Relaxed surfaces of LaAgPtSnPb (P4/nmm)

Miller indices refer to the conventional cell with roughly a = 4.6 Å, c = 11.2 Å. A slab's termination, or an adsorbate's site, needn't be the most stable one. Unless it was free, the lattice is the bulk crystal's, which may come from another functional.

A (112) slab with C added as an adsorbate (6 Ag, 1 C, 6 La, 6 Pb, 6 Pt and 6 Sn atoms), relaxed in RPBE with the first 18 atoms held:
31
Lattice="6.6557 0 0 0 13.3813 0 0 0 22.9664" pbc="T T F"
Pb 0 12.847 6.033
Sn 1.75 3.237 7.191
Sn 4.906 3.237 7.191
Ag 1.458 10.594 7.185
Ag 5.198 10.594 7.185
Pt 0 5.298 7.309
La 3.328 0.186 7.66
Pb 0 8.01 7.712
La 3.328 6.26 7.814
Pt 0 1.316 8.107
Pb 3.328 10.583 9.354
Pt 3.328 3.815 9.573
La 0 4.957 10.11
Sn 1.635 1.725 10.233
Sn 5.021 1.725 10.233
Ag 1.519 8.416 10.233
Ag 5.137 8.416 10.233
La 0 11.875 10.356
Pt 3.304 13.018 10.879
Pb 3.333 6.301 11.08
Pt 6.593 2.342 12.365
C 0.877 4.17 12.684
La 3.333 10.643 12.658
La 3.123 3.362 12.778
Pb 0 8.914 12.768
Ag 1.236 6.353 13.103
Sn 1.706 0.313 13.247
Pt 0.018 11.606 13.154
Sn 4.916 0.3 13.258
Ag 4.968 6.566 13.373
Pb 6.26 4.194 14.655

A (112) slab with C added as an adsorbate (6 Ag, 1 C, 6 La, 6 Pb, 6 Pt and 6 Sn atoms), relaxed in RPBE with the first 18 atoms held:
31
Lattice="6.6557 0 0 0 13.3813 0 0 0 22.9664" pbc="T T F"
Pb 0 12.847 6.033
Sn 1.75 3.237 7.191
Sn 4.906 3.237 7.191
Ag 1.458 10.594 7.185
Ag 5.198 10.594 7.185
Pt 0 5.298 7.309
La 3.328 0.186 7.66
Pb 0 8.01 7.712
La 3.328 6.26 7.814
Pt 0 1.316 8.107
Pb 3.328 10.583 9.354
Pt 3.328 3.815 9.573
La 0 4.957 10.11
Sn 1.635 1.725 10.233
Sn 5.021 1.725 10.233
Ag 1.519 8.416 10.233
Ag 5.137 8.416 10.233
La 0 11.875 10.356
Pt 3.299 13.018 10.916
Pb 3.317 6.304 11.134
Pt 6.627 2.32 12.306
La 3.459 10.634 12.665
Pb 0.143 8.867 12.763
La 3.441 3.37 12.899
Sn 4.969 0.302 13.244
Ag 5.347 6.294 13.193
Pt 6.62 11.583 13.162
Ag 1.519 6.172 13.423
Sn 1.883 0.137 13.539
C 1.501 2.33 13.676
Pb 0.087 3.893 14.802

A (112) slab with CH3 added as an adsorbate (6 Ag, 1 C, 3 H, 6 La, 6 Pb, 6 Pt and 6 Sn atoms), relaxed in RPBE with the first 18 atoms held:
34
Lattice="6.6557 0 0 0 13.3813 0 0 0 22.9664" pbc="T T F"
Pb 0 12.847 6.033
Sn 1.75 3.237 7.191
Sn 4.906 3.237 7.191
Ag 1.458 10.594 7.185
Ag 5.198 10.594 7.185
Pt 0 5.298 7.309
La 3.328 0.186 7.66
Pb 0 8.01 7.712
La 3.328 6.26 7.814
Pt 0 1.316 8.107
Pb 3.328 10.583 9.354
Pt 3.328 3.815 9.573
La 0 4.957 10.11
Sn 1.635 1.725 10.233
Sn 5.021 1.725 10.233
Ag 1.519 8.416 10.233
Ag 5.137 8.416 10.233
La 0 11.875 10.356
Pt 3.353 13.013 10.879
Pb 3.297 6.23 11.12
Pt 6.609 2.2 12.371
Pb 6.629 8.9 12.746
La 3.274 10.621 12.657
La 3.471 3.263 12.881
Ag 5.295 6.312 13.125
Pt 0.153 11.586 13.165
Sn 4.949 0.171 13.27
Sn 1.799 0.33 13.277
Ag 1.414 6.306 13.254
Pb 6.597 3.937 14.574
H 3.38 4.646 15.093
C 4.183 3.955 15.43
H 3.78 2.937 15.598
H 4.487 4.339 16.413

A (112) slab with CH3 added as an adsorbate (6 Ag, 1 C, 3 H, 6 La, 6 Pb, 6 Pt and 6 Sn atoms), relaxed in RPBE with the first 18 atoms held:
34
Lattice="6.6557 0 0 0 13.3813 0 0 0 22.9664" pbc="T T F"
Pb 0 12.847 6.033
Sn 1.75 3.237 7.191
Sn 4.906 3.237 7.191
Ag 1.458 10.594 7.185
Ag 5.198 10.594 7.185
Pt 0 5.298 7.309
La 3.328 0.186 7.66
Pb 0 8.01 7.712
La 3.328 6.26 7.814
Pt 0 1.316 8.107
Pb 3.328 10.583 9.354
Pt 3.328 3.815 9.573
La 0 4.957 10.11
Sn 1.635 1.725 10.233
Sn 5.021 1.725 10.233
Ag 1.519 8.416 10.233
Ag 5.137 8.416 10.233
La 0 11.875 10.356
Pt 3.314 13.011 10.889
Pb 3.315 6.239 11.117
Pt 0.056 2.203 12.352
Pb 0.196 8.927 12.712
La 3.482 10.52 12.74
La 3.163 3.268 12.845
Sn 4.799 0.394 13.249
Ag 5.224 6.499 13.2
Sn 1.542 13.377 13.183
Ag 1.471 6.239 13.337
Pt 6.212 11.52 13.573
Pb 6.433 4.101 14.349
H 4.73 9.524 15.046
C 4.939 10.611 15.117
H 3.992 11.145 15.337
H 5.556 10.735 16.018

A (112) slab (6 Ag, 6 La, 6 Pb, 6 Pt and 6 Sn atoms), relaxed in RPBE with the first 18 atoms held:
30
Lattice="6.6557 0 0 0 13.3813 0 0 0 22.9664" pbc="T T F"
Pb 0 12.847 6.033
Sn 1.75 3.237 7.191
Sn 4.906 3.237 7.191
Ag 1.458 10.594 7.185
Ag 5.198 10.594 7.185
Pt 0 5.298 7.309
La 3.328 0.186 7.66
Pb 0 8.01 7.712
La 3.328 6.26 7.814
Pt 0 1.316 8.107
Pb 3.328 10.583 9.354
Pt 3.328 3.815 9.573
La 0 4.957 10.11
Sn 1.635 1.725 10.233
Sn 5.021 1.725 10.233
Ag 1.519 8.416 10.233
Ag 5.137 8.416 10.233
La 0 11.875 10.356
Pt 3.328 13.013 10.898
Pb 3.328 6.25 11.124
Pt 6.655 2.136 12.358
La 3.326 10.582 12.649
Pb 6.652 8.804 12.747
La 3.332 3.264 12.813
Pt 0.016 11.523 13.142
Sn 1.755 0.219 13.286
Sn 4.913 0.207 13.285
Ag 5.182 6.246 13.31
Ag 1.474 6.254 13.309
Pb 0.006 3.995 14.406
